Relaxed point defects in CuPS (Pbcn)

Each is one defect in a periodic cell, named by the atoms that it adds and removes. Nearby atoms may have rearranged, and its site needn't be the most stable one. Unless it was free, the lattice is the bulk crystal's, which may come from another functional.

Cu in place of one P atom (Cu33P31S32, charge -4), loosely relaxed in r2SCAN:
96
Lattice="0 12.5988 0 11.1123 6.2994 0 0 6.2994 -11.8538" pbc="T T T"
Cu 9.12 22.506 -11.09
Cu 9.302 15.602 -10.952
Cu 7.265 12.595 -10.917
Cu 7.457 18.919 -10.757
P 0.144 6.179 -10.708
P 5.421 9.333 -10.719
P 0.016 12.434 -10.724
P 5.404 15.677 -10.718
S 1.612 15.535 -10.552
S 1.775 9.155 -10.526
S 3.699 12.414 -10.514
S 3.759 18.637 -10.541
S 7.291 14.821 -10.225
S 9.327 17.706 -10.218
P 5.572 11.405 -10.122
S 9.311 11.858 -10.125
P 11.02 14.587 -10.071
P 5.674 17.829 -10.066
Cu 3.611 14.66 -9.973
S 8.41 20.823 -9.975
Cu 3.708 8.229 -9.896
Cu 1.782 11.374 -9.942
Cu 1.823 17.649 -9.908
Cu 10.772 20.772 -9.911
Cu 7.32 14.553 -7.935
Cu 9.309 17.697 -7.911
Cu 7.472 20.949 -7.926
Cu 9.299 11.371 -7.842
P 5.445 11.47 -7.794
P 0.068 8.336 -7.735
P 0.035 14.647 -7.699
P 5.483 17.802 -7.734
S 1.806 5.438 -7.586
S 3.74 8.589 -7.598
S 1.76 11.779 -7.606
S 3.723 14.914 -7.614
S 7.305 12.337 -7.249
S 9.291 15.467 -7.23
S 7.337 18.642 -7.207
P 5.681 9.317 -7.148
P 5.622 15.644 -7.072
S 9.333 9.258 -6.996
Cu 1.742 9.568 -6.956
P 11.017 12.489 -7.047
Cu 3.763 12.676 -6.958
P 10.963 18.871 -7.036
Cu 3.785 6.374 -6.923
Cu 1.742 15.807 -6.9
P 5.468 9.549 -4.855
Cu 7.288 12.52 -4.938
Cu 9.357 15.649 -4.925
Cu 7.295 18.806 -4.919
P 0.081 6.379 -4.786
Cu 9.356 9.338 -4.759
P 0.102 12.65 -4.823
P 5.455 15.862 -4.807
S 3.743 6.579 -4.613
S 1.794 9.677 -4.636
S 3.767 12.859 -4.63
S 1.815 16.005 -4.613
S 7.333 10.302 -4.232
S 9.281 13.419 -4.25
S 7.353 16.572 -4.238
S 9.299 19.681 -4.236
P 5.618 7.416 -4.121
P 11.055 10.529 -4.089
P 5.62 13.727 -4.102
P 11.041 16.849 -4.116
Cu 3.758 4.368 -3.955
Cu 3.755 10.631 -3.983
Cu 1.78 13.788 -3.969
Cu 1.752 7.484 -3.893
Cu 9.331 7.497 -1.956
Cu 7.319 10.714 -1.927
Cu 9.301 13.765 -1.949
Cu 7.296 16.959 -1.92
P 0.079 4.264 -1.819
P 5.446 7.424 -1.784
P 0.094 10.546 -1.831
P 5.46 13.758 -1.756
S 3.681 4.028 -1.696
S 3.718 10.297 -1.69
S 1.801 13.448 -1.662
S 1.732 7.143 -1.613
S 9.288 9.707 -1.371
S 9.313 16.014 -1.404
S 7.343 6.579 -1.34
S 7.33 12.897 -1.242
P 5.628 9.574 -1.114
P 11.019 18.982 -1.112
Cu 1.742 3.082 -0.955
Cu 3.752 6.236 -0.95
Cu 3.79 12.519 -0.985
P 10.955 12.632 -1.036
P 5.581 15.891 -1.01
Cu 1.732 9.39 -0.928

Cu in place of one P atom (Cu33P31S32, charge +1, atomic moments summing to 0.8 μB), relaxed in r2SCAN:
96
Lattice="0 12.5988 0 11.1123 6.2994 0 0 6.2994 -11.8538" pbc="T T T"
Cu 1.257 13.309 -11.249
Cu 7.326 12.679 -10.86
Cu 9.366 15.966 -10.843
Cu 7.427 18.911 -10.796
Cu 9.37 22.084 -10.844
P 0.077 6.187 -10.725
P 5.456 9.332 -10.743
P 5.495 15.646 -10.734
S 1.755 9.176 -10.604
S 3.737 12.378 -10.565
S 3.778 18.637 -10.572
S 1.786 15.565 -10.506
S 9.306 11.712 -10.188
S 7.4 14.901 -10.21
S 9.397 18.099 -10.154
S 7.346 21.179 -10.194
P 5.629 11.489 -10.06
P 5.654 17.789 -10.05
P 10.99 14.654 -10.044
Cu 3.733 8.245 -9.905
Cu 3.751 14.591 -9.893
P 10.999 20.844 -9.944
Cu 1.824 17.785 -9.836
Cu 2.003 11.206 -9.744
Cu 9.295 17.661 -7.975
Cu 9.298 11.393 -7.891
Cu 7.357 14.561 -7.925
Cu 7.34 20.831 -7.908
P 0.064 8.36 -7.729
P 5.465 11.502 -7.738
P 0.053 14.662 -7.72
P 5.476 17.802 -7.735
S 1.808 5.453 -7.569
S 3.728 8.617 -7.605
S 1.775 11.803 -7.602
S 3.742 14.912 -7.595
S 9.28 9.207 -7.222
S 7.333 12.353 -7.237
S 9.302 15.494 -7.206
S 7.337 18.632 -7.216
P 5.638 9.341 -7.067
P 11.005 12.504 -7.067
P 5.644 15.645 -7.058
P 10.968 18.806 -7.056
Cu 1.746 9.58 -6.951
Cu 3.793 6.403 -6.934
Cu 3.79 12.696 -6.92
Cu 1.758 15.835 -6.908
Cu 9.337 9.366 -4.936
Cu 7.315 12.519 -4.936
Cu 9.356 15.643 -4.917
Cu 7.314 18.813 -4.928
P 0.077 6.399 -4.805
P 5.463 9.575 -4.798
P 0.076 12.71 -4.796
P 5.471 15.871 -4.793
S 3.781 6.562 -4.641
S 1.807 9.756 -4.65
S 3.765 12.871 -4.62
S 1.808 16.017 -4.624
S 7.362 10.308 -4.253
S 7.373 16.598 -4.253
S 9.284 19.759 -4.261
S 9.293 13.441 -4.239
P 5.641 7.418 -4.13
Cu 1.816 7.56 -4.117
P 11.035 10.548 -4.141
P 5.635 13.713 -4.122
P 11.029 16.863 -4.125
Cu 1.79 13.82 -3.968
Cu 3.761 4.366 -3.939
Cu 3.761 10.67 -3.93
Cu 9.316 7.506 -1.971
Cu 7.364 10.674 -1.956
Cu 9.367 13.77 -1.965
Cu 7.365 16.947 -1.955
P 0.079 4.244 -1.83
S 1.8 7.119 -1.819
P 5.48 7.412 -1.808
P 0.07 10.537 -1.801
P 5.502 13.696 -1.796
S 3.729 3.987 -1.657
S 3.726 10.267 -1.655
S 1.808 13.4 -1.676
S 7.356 6.553 -1.308
S 9.319 9.705 -1.306
S 7.378 12.866 -1.278
S 9.319 15.986 -1.297
Cu 1.75 3.02 -1.051
P 5.651 9.553 -1.138
P 11.038 12.616 -1.083
P 5.646 15.847 -1.133
P 11.011 18.992 -1.124
Cu 3.756 6.22 -1.024
Cu 1.744 9.303 -0.962
Cu 3.809 12.486 -1.016

Cu in place of one P atom (Cu33P31S32, charge -1, atomic moments summing to 0.8 μB), relaxed in r2SCAN:
96
Lattice="0 12.5988 0 11.1123 6.2994 0 0 6.2994 -11.8538" pbc="T T T"
Cu 7.317 12.652 -10.894
Cu 9.328 15.808 -10.915
Cu 7.328 18.949 -10.838
Cu 10.86 18.864 -10.791
Cu 9.432 22.096 -10.846
P 0.091 6.175 -10.729
P 5.479 9.331 -10.744
P 5.463 15.644 -10.729
S 1.751 9.181 -10.63
S 3.733 12.348 -10.569
S 3.727 18.638 -10.551
S 1.82 15.521 -10.516
S 9.301 11.727 -10.202
S 7.361 14.854 -10.22
S 7.394 21.195 -10.219
P 5.61 11.497 -10.082
P 10.994 14.627 -10.079
P 5.611 17.808 -10.049
S 9.122 17.858 -10.024
P 11.098 20.882 -9.956
Cu 3.737 8.264 -9.92
Cu 3.752 14.548 -9.906
Cu 1.792 17.697 -9.884
Cu 1.916 11.22 -9.795
Cu 9.306 11.41 -7.897
Cu 7.354 14.578 -7.934
Cu 7.352 20.858 -7.937
P 0.071 8.361 -7.755
P 5.472 11.507 -7.753
Cu 9.273 17.666 -7.8
P 0.065 14.698 -7.738
P 5.468 17.81 -7.727
S 1.819 5.47 -7.598
S 3.734 8.631 -7.613
S 1.777 11.829 -7.643
S 3.752 14.924 -7.602
S 9.286 9.221 -7.225
S 7.333 12.364 -7.244
S 9.309 15.462 -7.186
S 7.31 18.672 -7.183
P 5.646 9.354 -7.082
P 11.021 12.517 -7.082
P 5.649 15.66 -7.061
P 10.978 18.838 -7.058
Cu 1.741 9.603 -6.992
Cu 3.792 6.417 -6.935
Cu 3.792 12.702 -6.931
Cu 1.766 15.851 -6.926
Cu 9.364 9.391 -4.939
Cu 7.345 12.535 -4.938
Cu 9.374 15.657 -4.891
Cu 7.342 18.832 -4.9
P 0.117 6.427 -4.832
P 5.489 9.576 -4.808
P 0.109 12.729 -4.811
P 5.494 15.873 -4.794
S 1.819 9.757 -4.676
S 3.802 6.588 -4.642
S 3.791 12.881 -4.625
S 1.847 16.036 -4.644
S 7.38 10.317 -4.256
S 9.321 19.777 -4.256
P 11.067 10.573 -4.174
S 9.328 13.437 -4.239
S 7.391 16.61 -4.249
P 5.66 7.432 -4.119
P 5.664 13.721 -4.121
P 11.054 16.879 -4.132
Cu 3.798 4.387 -3.956
Cu 1.821 7.553 -4.023
Cu 3.78 10.667 -3.959
Cu 1.818 13.84 -3.979
Cu 9.377 7.546 -1.961
P 0.144 4.295 -1.886
Cu 7.385 10.696 -1.946
Cu 9.455 13.762 -1.95
Cu 7.403 16.962 -1.946
S 1.89 7.185 -1.768
P 5.52 7.43 -1.795
P 0.122 10.552 -1.801
P 5.538 13.708 -1.788
S 3.775 4.014 -1.665
S 3.77 10.3 -1.67
S 1.844 13.419 -1.688
S 7.413 6.583 -1.332
S 9.371 9.758 -1.35
S 7.435 12.893 -1.29
S 9.368 15.996 -1.308
Cu 1.791 3.045 -1.085
P 0.062 6.344 -1.088
P 5.684 9.572 -1.122
P 5.683 15.86 -1.129
P 11.051 18.998 -1.129
Cu 3.817 6.248 -1.023
Cu 1.794 9.345 -0.955
Cu 3.838 12.515 -0.999

Cu in place of one P atom (Cu33P31S32, charge -3, atomic moments summing to 0.8 μB), loosely relaxed in r2SCAN:
96
Lattice="0 12.5988 0 11.1123 6.2994 0 0 6.2994 -11.8538" pbc="T T T"
Cu 9.055 22.5 -11.097
Cu 9.312 15.589 -10.958
Cu 7.266 12.603 -10.904
P 11.103 18.734 -10.767
Cu 7.451 18.905 -10.77
P 0.147 6.162 -10.712
P 5.455 9.313 -10.716
P 5.41 15.673 -10.718
S 1.601 15.486 -10.551
S 1.779 9.164 -10.528
S 3.701 12.397 -10.517
S 3.744 18.615 -10.534
S 7.294 14.828 -10.218
S 9.326 17.699 -10.23
P 5.572 11.405 -10.112
S 9.316 11.844 -10.121
P 11.033 14.577 -10.069
P 5.666 17.826 -10.06
Cu 3.619 14.648 -9.974
Cu 3.721 8.224 -9.909
Cu 1.753 11.386 -9.941
Cu 1.811 17.604 -9.883
S 8.433 20.79 -9.949
Cu 10.762 20.774 -9.903
Cu 7.322 14.555 -7.925
Cu 9.314 17.698 -7.921
Cu 7.471 20.938 -7.899
Cu 9.297 11.387 -7.833
P 5.444 11.477 -7.789
P 0.065 8.337 -7.736
P 0.025 14.697 -7.666
P 5.485 17.804 -7.73
S 1.813 5.451 -7.581
S 3.741 8.596 -7.605
S 1.761 11.782 -7.61
S 3.72 14.92 -7.611
S 7.303 12.342 -7.244
S 9.293 15.475 -7.234
S 7.343 18.635 -7.209
P 5.673 9.323 -7.143
P 5.62 15.645 -7.068
P 10.97 18.873 -7.052
S 9.319 9.276 -6.978
Cu 1.742 9.567 -6.963
P 11.022 12.495 -7.043
Cu 3.763 12.682 -6.951
Cu 3.795 6.385 -6.922
Cu 1.753 15.83 -6.872
P 5.468 9.553 -4.852
Cu 7.29 12.524 -4.936
Cu 9.358 15.659 -4.93
Cu 7.293 18.804 -4.922
P 0.081 6.388 -4.786
P 0.09 12.679 -4.826
P 5.454 15.863 -4.801
Cu 9.348 9.344 -4.746
S 3.749 6.579 -4.616
S 1.798 9.68 -4.647
S 3.769 12.86 -4.626
S 1.816 16.012 -4.597
S 9.281 13.433 -4.263
S 7.329 10.31 -4.23
S 7.352 16.574 -4.242
S 9.288 19.689 -4.228
P 5.62 7.418 -4.123
P 11.052 10.539 -4.089
P 5.622 13.726 -4.098
P 11.05 16.862 -4.147
Cu 3.754 10.632 -3.98
Cu 1.783 13.792 -3.97
Cu 3.762 4.372 -3.945
Cu 1.762 7.489 -3.906
Cu 9.301 13.768 -1.969
Cu 9.322 7.493 -1.95
Cu 7.318 10.72 -1.929
Cu 7.299 16.956 -1.929
P 0.073 4.249 -1.82
P 5.447 7.426 -1.786
P 0.095 10.56 -1.84
P 5.461 13.751 -1.756
S 3.688 4.02 -1.686
S 3.72 10.293 -1.683
S 1.803 13.447 -1.666
S 1.742 7.134 -1.629
S 9.283 9.703 -1.371
S 9.321 16.01 -1.411
S 7.339 6.575 -1.332
S 7.336 12.902 -1.245
P 5.632 9.575 -1.116
P 10.959 12.629 -1.085
P 11.02 18.987 -1.112
Cu 1.743 3.078 -0.959
Cu 3.76 6.23 -0.957
Cu 3.79 12.517 -0.978
P 5.59 15.883 -1.016
Cu 1.726 9.372 -0.936

Cu in place of one S atom (Cu33P32S31, charge +1), relaxed in r2SCAN:
96
Lattice="0 12.5988 0 11.1123 6.2994 0 0 6.2994 -11.8538" pbc="T T T"
Cu 7.329 12.652 -10.861
Cu 9.391 15.788 -10.851
Cu 7.306 18.952 -10.856
Cu 9.355 22.098 -10.863
P 5.464 9.352 -10.751
P 0.083 6.193 -10.719
Cu 1.919 9.29 -10.669
P 0.061 12.448 -10.738
P 5.474 15.594 -10.733
S 3.759 12.281 -10.585
S 3.725 18.577 -10.556
S 1.786 15.439 -10.544
S 9.297 11.712 -10.193
S 7.388 14.876 -10.204
S 9.287 18.013 -10.182
S 7.354 21.179 -10.189
P 0.027 8.33 -10.063
P 5.645 11.471 -10.041
P 5.622 17.751 -10.05
P 11.03 20.901 -10.035
Cu 3.754 14.484 -9.897
Cu 1.752 17.634 -9.882
Cu 3.96 8.087 -9.767
Cu 1.826 11.637 -9.749
Cu 9.312 11.385 -7.899
Cu 7.361 14.531 -7.917
Cu 9.31 17.662 -7.881
Cu 7.338 20.829 -7.891
P 0.093 8.343 -7.764
P 5.472 11.491 -7.722
P 0.056 14.629 -7.717
P 5.474 17.773 -7.731
S 1.817 5.429 -7.597
S 3.712 8.596 -7.583
S 3.744 14.887 -7.604
S 1.822 11.759 -7.528
S 9.292 9.183 -7.23
S 7.34 12.326 -7.23
S 9.319 15.465 -7.236
S 7.339 18.62 -7.239
P 5.632 9.337 -7.059
P 11.024 12.495 -7.083
P 5.648 15.618 -7.063
P 10.996 18.786 -7.026
Cu 3.792 6.361 -6.921
Cu 1.739 9.545 -6.907
Cu 3.816 12.692 -6.876
Cu 1.749 15.816 -6.94
Cu 9.347 9.374 -4.931
Cu 7.308 12.519 -4.932
Cu 9.359 15.668 -4.929
Cu 7.31 18.821 -4.938
P 0.085 6.432 -4.824
P 5.454 9.572 -4.797
P 0.08 12.724 -4.776
P 5.464 15.862 -4.804
S 3.759 6.579 -4.622
S 1.8 9.734 -4.61
S 3.755 12.882 -4.587
S 1.796 16.02 -4.635
S 7.355 10.3 -4.262
S 9.287 13.453 -4.266
S 7.361 16.601 -4.269
S 9.282 19.762 -4.254
P 11.029 10.581 -4.163
P 5.631 7.417 -4.134
P 5.633 13.713 -4.122
P 11.033 16.873 -4.124
Cu 3.756 4.374 -3.973
Cu 1.787 7.529 -3.968
Cu 3.755 10.67 -3.932
Cu 1.781 13.839 -3.907
Cu 9.314 7.532 -1.964
Cu 7.346 10.681 -1.964
Cu 9.318 13.826 -1.974
Cu 7.353 16.972 -1.974
P 0.036 4.29 -1.834
P 5.493 7.429 -1.817
P 0.069 10.578 -1.804
P 5.484 13.712 -1.804
S 3.75 4.038 -1.656
S 1.801 7.152 -1.669
S 3.732 10.281 -1.651
S 1.817 13.434 -1.601
Cu 1.787 3.041 -1.34
S 7.362 6.57 -1.308
S 9.301 9.736 -1.308
S 7.365 12.879 -1.302
S 9.311 16.025 -1.31
P 5.654 9.558 -1.127
P 11.011 12.716 -1.128
P 5.656 15.854 -1.144
P 10.989 19.014 -1.1
Cu 3.804 6.256 -1.015
Cu 1.738 9.374 -0.985
Cu 3.818 12.494 -1.003

Cu in place of one S atom (Cu33P32S31, charge -1), loosely relaxed in r2SCAN:
96
Lattice="0 12.5988 0 11.1123 6.2994 0 0 6.2994 -11.8538" pbc="T T T"
Cu 7.342 12.679 -10.852
Cu 9.38 15.805 -10.856
Cu 7.333 18.967 -10.853
Cu 9.386 22.078 -10.87
P 0.116 6.176 -10.74
P 5.479 9.342 -10.74
P 5.47 15.627 -10.721
S 1.837 9.119 -10.578
S 3.77 12.32 -10.576
P 0.154 12.441 -10.625
S 3.761 18.603 -10.567
S 1.795 15.455 -10.531
S 9.33 11.72 -10.22
S 7.389 14.893 -10.187
S 9.327 18.019 -10.17
S 7.386 21.192 -10.193
P 5.65 11.493 -10.06
P 11.062 14.615 -10.049
P 5.643 17.771 -10.049
P 11.047 20.889 -9.988
Cu 3.806 8.202 -9.898
Cu 1.901 11.272 -9.9
Cu 3.763 14.518 -9.898
Cu 1.804 17.668 -9.879
Cu 9.374 11.41 -7.927
Cu 7.357 14.502 -7.885
Cu 9.242 17.674 -7.881
Cu 7.371 20.831 -7.888
P 5.499 11.48 -7.789
P 0.098 8.385 -7.73
P 0.043 14.603 -7.664
P 5.447 17.767 -7.738
S 1.83 5.457 -7.581
S 3.785 8.535 -7.607
S 3.701 14.858 -7.599
Cu 1.801 11.839 -7.545
S 7.409 12.285 -7.26
S 9.296 9.249 -7.239
S 9.309 15.482 -7.227
S 7.308 18.62 -7.231
P 5.65 9.336 -7.07
P 11.035 12.53 -7.069
P 5.616 15.58 -7.068
Cu 1.844 9.501 -6.969
P 10.906 18.823 -7.003
Cu 3.806 6.359 -6.881
Cu 3.95 12.697 -6.941
Cu 1.73 15.839 -6.918
Cu 7.302 12.526 -4.961
Cu 9.342 9.387 -4.933
Cu 9.351 15.67 -4.928
Cu 7.298 18.824 -4.931
P 0.089 6.444 -4.807
P 5.456 9.564 -4.809
P 0.005 12.754 -4.838
P 5.448 15.839 -4.823
S 1.79 9.79 -4.695
S 3.717 12.861 -4.677
S 3.748 6.58 -4.592
S 1.793 16.034 -4.623
S 7.345 16.587 -4.275
S 7.343 10.312 -4.249
S 9.282 13.449 -4.249
P 5.592 13.691 -4.166
P 11.014 16.903 -4.154
S 9.227 19.792 -4.204
P 5.624 7.422 -4.12
P 11.032 10.591 -4.141
Cu 3.76 4.359 -3.964
Cu 1.784 7.584 -3.984
Cu 3.754 10.668 -3.955
Cu 1.74 13.82 -3.992
Cu 7.351 10.685 -1.955
Cu 7.359 16.971 -1.973
Cu 9.316 7.54 -1.941
Cu 9.358 13.808 -1.949
P 0.073 4.288 -1.81
P 5.486 7.426 -1.799
P 0.079 10.589 -1.832
P 5.484 13.72 -1.817
S 3.74 3.996 -1.671
S 1.813 7.162 -1.672
S 3.736 10.29 -1.669
S 1.816 13.447 -1.701
S 7.36 6.573 -1.296
S 9.313 9.747 -1.301
S 7.373 12.888 -1.307
S 9.325 16.029 -1.322
P 5.655 9.564 -1.123
P 11.05 12.708 -1.069
P 5.659 15.853 -1.139
P 11.024 19.028 -1.136
Cu 1.745 3.077 -1.013
Cu 3.803 6.223 -1.02
Cu 1.741 9.385 -0.981
Cu 3.803 12.52 -1.013

P in place of one Cu atom (Cu31P33S32, charge +2), loosely relaxed in r2SCAN:
96
Lattice="0 12.5988 0 11.1123 6.2994 0 0 6.2994 -11.8538" pbc="T T T"
Cu 7.343 12.678 -10.866
Cu 9.368 15.818 -10.905
Cu 7.222 19.013 -10.916
P 0.097 6.117 -10.753
Cu 9.383 22.085 -10.844
P 5.476 9.358 -10.747
P 5.462 15.624 -10.744
P 11.099 18.732 -10.717
S 3.734 18.637 -10.555
S 1.804 9.221 -10.538
S 3.71 12.241 -10.499
S 1.821 15.435 -10.534
S 9.168 18.06 -10.259
S 9.307 11.715 -10.181
S 7.381 14.9 -10.201
S 7.367 21.191 -10.191
P 5.626 11.508 -10.086
P 10.993 14.559 -10.071
P 5.607 17.774 -10.056
P 11.077 20.902 -9.997
Cu 3.756 8.249 -9.9
Cu 3.785 14.453 -9.932
Cu 1.801 17.647 -9.884
P 0.719 10.737 -9.146
Cu 9.397 17.668 -7.962
Cu 9.35 11.394 -7.885
Cu 7.351 14.534 -7.922
Cu 7.361 20.824 -7.901
P 5.529 11.472 -7.761
P 0.053 8.337 -7.745
P 0.07 14.686 -7.683
P 5.505 17.798 -7.734
S 1.843 5.456 -7.596
S 3.749 8.62 -7.606
S 1.848 11.874 -7.623
S 3.761 14.93 -7.624
S 9.296 9.207 -7.221
S 7.373 12.333 -7.235
S 9.3 15.46 -7.21
S 7.385 18.619 -7.237
P 5.659 9.329 -7.056
P 5.66 15.644 -7.061
P 11.056 12.487 -7.043
P 10.993 18.855 -6.983
Cu 3.82 6.394 -6.926
Cu 1.746 9.571 -6.946
Cu 3.912 12.735 -6.932
Cu 1.777 15.851 -6.921
Cu 9.358 9.375 -4.919
Cu 7.317 12.523 -4.935
Cu 9.36 15.634 -4.909
Cu 7.317 18.81 -4.932
P 0.112 6.417 -4.794
P 5.471 9.564 -4.799
P 5.471 15.876 -4.805
S 1.807 9.741 -4.655
P 0.094 12.726 -4.724
S 3.772 6.579 -4.629
S 3.756 12.867 -4.636
S 1.825 16.008 -4.628
S 7.365 10.305 -4.267
S 7.375 16.591 -4.261
S 9.287 19.762 -4.259
P 11.06 10.56 -4.155
S 9.304 13.422 -4.235
P 5.638 7.41 -4.12
P 5.629 13.72 -4.143
P 11.029 16.858 -4.124
Cu 3.769 4.378 -3.958
Cu 1.813 7.541 -3.967
Cu 3.767 10.663 -3.951
Cu 1.809 13.829 -3.9
Cu 9.309 7.531 -1.963
Cu 7.349 10.68 -1.975
Cu 9.337 13.828 -1.963
Cu 7.369 16.963 -1.964
P 0.084 4.268 -1.85
P 5.489 7.42 -1.797
P 0.089 10.566 -1.817
P 5.471 13.726 -1.829
S 3.75 4.028 -1.672
S 1.83 7.156 -1.662
S 3.733 10.298 -1.666
S 1.815 13.484 -1.603
S 7.368 6.567 -1.306
S 9.317 9.743 -1.34
S 7.351 12.887 -1.344
S 9.333 16.024 -1.289
P 11.056 12.696 -1.161
P 5.653 9.566 -1.134
P 5.65 15.865 -1.144
P 11.006 19.011 -1.135
Cu 1.776 3.095 -0.992
Cu 1.755 9.371 -0.983
Cu 3.805 12.511 -1.011
Cu 3.814 6.236 -0.936

P in place of one Cu atom (Cu31P33S32, charge -2), loosely relaxed in r2SCAN:
96
Lattice="0 12.5988 0 11.1123 6.2994 0 0 6.2994 -11.8538" pbc="T T T"
P 0.758 15.265 -11.579
Cu 9.382 15.69 -10.988
Cu 9.048 22.198 -10.955
Cu 7.323 12.641 -10.859
Cu 7.35 18.919 -10.898
P 0.136 6.181 -10.69
P 5.389 9.347 -10.745
P 5.531 15.578 -10.709
P 11.091 18.744 -10.694
S 1.775 9.177 -10.556
S 3.722 12.281 -10.567
S 2.431 15.859 -10.623
S 3.865 18.761 -10.589
S 9.239 17.829 -10.253
S 9.318 11.717 -10.178
S 7.447 14.859 -10.215
S 7.238 21.134 -10.178
P 5.619 11.468 -10.068
P 11.03 14.599 -10.05
P 5.656 17.768 -10.062
P 10.558 20.77 -10.033
Cu 1.73 11.384 -9.882
Cu 3.719 8.297 -9.833
Cu 3.907 14.381 -9.825
Cu 1.907 17.888 -9.809
Cu 9.309 11.415 -7.883
Cu 7.355 14.569 -7.931
Cu 9.306 17.716 -7.946
Cu 7.349 20.863 -7.887
P 0.041 14.7 -7.845
P 0.07 8.367 -7.733
P 5.472 11.496 -7.738
P 5.477 17.804 -7.747
S 1.834 5.493 -7.555
S 3.738 8.638 -7.57
S 1.793 11.787 -7.6
S 3.75 14.901 -7.574
S 9.305 15.509 -7.261
S 9.291 9.231 -7.204
S 7.331 12.362 -7.245
S 7.344 18.649 -7.234
P 11.015 12.522 -7.059
P 5.645 15.652 -7.065
P 10.989 18.876 -7.119
P 5.648 9.357 -7.045
Cu 1.737 15.853 -6.982
Cu 3.822 6.415 -6.911
Cu 1.73 9.57 -6.911
Cu 3.789 12.675 -6.923
Cu 9.367 15.727 -4.97
Cu 9.371 9.421 -4.914
Cu 7.329 12.546 -4.943
P 0.085 12.723 -4.884
Cu 7.327 18.865 -4.93
P 0.103 6.46 -4.821
P 5.457 9.598 -4.791
P 5.47 15.894 -4.814
S 1.801 16.032 -4.662
S 3.775 6.609 -4.617
S 1.768 9.796 -4.621
S 3.774 12.891 -4.622
S 7.361 10.332 -4.261
S 9.305 13.501 -4.295
S 7.367 16.629 -4.288
S 9.31 19.795 -4.275
P 5.642 7.443 -4.114
P 11.056 10.607 -4.126
P 5.645 13.735 -4.139
P 10.986 16.988 -4.141
Cu 3.754 4.381 -3.974
Cu 1.795 7.619 -4.001
Cu 1.78 13.824 -3.982
Cu 3.754 10.686 -3.936
Cu 9.383 7.395 -1.964
Cu 7.381 10.639 -1.953
Cu 9.372 13.779 -2.003
Cu 7.351 16.955 -1.984
S 1.845 6.807 -1.853
P 0.075 4.259 -1.821
P 5.508 7.408 -1.79
P 5.504 13.682 -1.819
S 3.747 3.944 -1.688
S 3.782 10.225 -1.702
S 1.815 13.389 -1.679
P 0.215 10.391 -1.519
S 9.324 9.63 -1.395
S 9.307 15.977 -1.359
S 7.384 6.539 -1.308
S 7.4 12.848 -1.334
P 5.662 9.554 -1.128
Cu 3.823 12.437 -1.065
P 11.062 12.692 -1.111
P 5.655 15.823 -1.147
P 11.058 18.885 -1.067
Cu 1.737 3.014 -1.02
Cu 3.836 6.188 -0.994

P in place of one Cu atom (Cu31P33S32, charge +1, atomic moments summing to 0.6 μB), loosely relaxed in r2SCAN:
96
Lattice="0 12.5988 0 11.1123 6.2994 0 0 6.2994 -11.8538" pbc="T T T"
Cu 7.339 12.689 -10.857
Cu 9.376 15.844 -10.866
Cu 7.272 19.002 -10.917
Cu 9.373 22.104 -10.862
P 0.096 12.466 -10.77
P 0.097 6.135 -10.746
P 5.478 9.363 -10.749
P 5.457 15.628 -10.741
S 3.748 18.643 -10.552
S 1.804 9.224 -10.498
S 3.709 12.241 -10.495
S 1.816 15.464 -10.54
S 9.247 18.099 -10.276
S 9.309 11.728 -10.184
S 7.38 14.912 -10.197
S 7.371 21.195 -10.204
P 5.625 11.512 -10.085
P 5.628 17.78 -10.069
P 11.004 14.582 -10.029
P 11.063 20.923 -10.029
Cu 3.766 8.25 -9.899
Cu 3.77 14.46 -9.937
Cu 1.802 17.665 -9.883
P 0.66 10.65 -9.072
Cu 9.44 17.655 -7.98
Cu 9.33 11.356 -7.896
Cu 7.359 14.528 -7.912
Cu 7.36 20.81 -7.915
P 5.525 11.466 -7.762
P 0.086 8.313 -7.73
P 0.074 14.675 -7.719
P 5.517 17.788 -7.746
S 1.833 5.451 -7.594
S 3.769 8.599 -7.605
S 1.853 11.832 -7.559
S 3.759 14.919 -7.622
S 7.402 18.602 -7.254
S 9.297 9.173 -7.224
S 7.369 12.323 -7.242
S 9.318 15.453 -7.215
P 5.669 9.325 -7.058
P 5.658 15.636 -7.065
P 11.026 12.444 -7.027
P 11.019 18.854 -6.982
Cu 3.824 6.37 -6.932
Cu 1.786 9.524 -6.921
Cu 3.907 12.723 -6.932
Cu 1.766 15.847 -6.927
Cu 9.357 9.366 -4.922
Cu 7.304 12.514 -4.944
Cu 9.36 15.651 -4.917
Cu 7.314 18.813 -4.945
P 0.1 6.394 -4.801
P 5.475 9.562 -4.803
P 5.467 15.871 -4.809
P 0.095 12.726 -4.729
S 3.771 6.57 -4.636
S 1.806 9.723 -4.635
S 3.754 12.867 -4.631
S 1.811 16.009 -4.625
S 7.367 10.301 -4.261
S 9.292 13.43 -4.292
S 7.368 16.594 -4.265
S 9.285 19.752 -4.252
P 5.633 7.409 -4.124
P 11.044 10.553 -4.126
P 5.627 13.716 -4.142
P 11.032 16.861 -4.126
Cu 3.763 4.366 -3.957
Cu 1.802 7.517 -3.97
Cu 3.766 10.657 -3.955
Cu 1.805 13.829 -3.897
Cu 9.306 7.536 -1.961
Cu 7.353 10.68 -1.962
Cu 9.306 13.86 -2.03
Cu 7.358 16.978 -1.967
P 0.073 4.296 -1.828
P 5.477 7.427 -1.797
P 0.084 10.577 -1.816
P 5.472 13.732 -1.828
S 3.737 4.031 -1.665
S 1.814 7.167 -1.678
S 3.73 10.312 -1.665
S 1.806 13.506 -1.594
S 7.356 12.896 -1.352
S 7.358 6.578 -1.302
S 9.32 9.741 -1.316
S 9.32 16.04 -1.306
P 11.006 12.743 -1.192
P 5.647 9.571 -1.134
P 5.644 15.873 -1.146
P 11.001 19.02 -1.124
Cu 1.757 3.123 -0.953
Cu 1.749 9.377 -0.988
Cu 3.799 12.527 -1.008
Cu 3.798 6.248 -0.932
